Relaxed structures: R-3m KLuS2(10-14) on R-3m RbLuS2(10-14)

1 cell of KLuS2(10-14) on 1 of RbLuS2(10-14), with [1-210] along [1-210]; the film is strained by +3.6% and +0.5% in the plane and −0.6% along its normal. The learned potential PET-MAD placed the film on the substrate, for up to three pairs of terminations. DFT then relaxed up to 6 Å on each side of the interface, with the rest of the substrate held and the rest of the film rigid, and the same atoms of each slab alone.

The interface (7 K, 14 Lu, 7 Rb and 28 S atoms), relaxed in r2SCAN+rVV10:
56
Lattice="3.9486 0 0 0 8.863 0 0 0 51.2" pbc="T T F"
Rb 0.007 7.064 6.549
S 1.977 0.896 6.606
Lu 0.001 2.577 7.076
S 1.977 4.453 7.054
S 0.001 2.658 9.648
Rb 1.977 0.02 9.738
Lu 1.975 4.531 9.752
S 0 6.333 9.968
S 1.974 4.435 12.465
Rb 0 1.827 12.701
Lu 0 6.258 12.701
S 1.974 8.081 12.937
S 0 6.194 15.398
Rb 1.974 3.586 15.633
Lu 1.974 8.017 15.633
S 0 0.977 15.869
S 1.974 7.953 18.33
Lu 0 0.913 18.566
Rb 0 5.345 18.566
S 1.974 2.736 18.802
S 3.948 0.846 21.256
Lu 1.973 2.67 21.501
Rb 1.974 7.098 21.486
S 3.948 4.488 21.731
S 1.973 2.612 24.206
Rb 3.947 0.006 24.388
Lu 3.947 4.435 24.431
S 1.973 6.258 24.634
S 3.948 4.403 27.128
K 1.974 1.837 27.29
Lu 1.973 6.257 27.323
S 3.947 8.11 27.499
S 1.972 6.277 30.005
K 3.946 3.705 30.172
Lu 3.946 8.133 30.179
S 1.972 1.131 30.345
S 3.947 8.129 32.855
Lu 1.971 1.153 33.035
K 1.971 5.582 33.035
S 3.944 3.037 33.217
S 1.973 1.135 35.721
Lu 3.945 3.022 35.901
K 3.946 7.451 35.901
S 1.97 4.906 36.083
S 3.947 3.005 38.587
K 1.971 0.457 38.766
Lu 1.971 4.891 38.767
S 3.944 6.776 38.949
S 1.971 4.894 41.481
Lu 3.945 6.738 41.649
K 3.944 2.375 41.651
S 1.97 8.641 41.701
S 3.948 6.877 44.324
Lu 1.97 8.779 44.264
K 1.974 4.262 44.646
S 3.944 1.631 44.66

The strained slab of R-3m KLuS2(10-14) alone (7 K, 7 Lu and 14 S atoms), relaxed in r2SCAN+rVV10:
28
Lattice="3.9486 0 0 0 8.863 0 0 0 30.72" pbc="T T F"
K 1.972 1.777 6.582
S 3.945 4.437 6.601
S 3.946 8.026 6.933
Lu 1.97 6.148 7.002
K 3.947 3.67 9.617
S 1.971 6.284 9.556
Lu 3.945 8.171 9.621
S 1.971 1.137 9.782
S 3.946 8.136 12.315
Lu 1.971 1.159 12.495
K 1.971 5.589 12.495
S 3.944 3.043 12.677
S 1.972 1.142 15.181
Lu 3.945 3.028 15.361
K 3.945 7.458 15.36
S 1.969 4.913 15.543
S 3.946 3.011 18.046
K 1.971 0.464 18.226
Lu 1.971 4.897 18.226
S 3.944 6.782 18.408
S 1.971 4.901 20.94
K 3.944 2.382 21.11
Lu 3.944 6.744 21.109
S 1.969 8.647 21.161
Lu 1.969 8.786 23.724
S 3.947 6.883 23.784
S 3.944 1.637 24.12
K 1.974 4.268 24.105
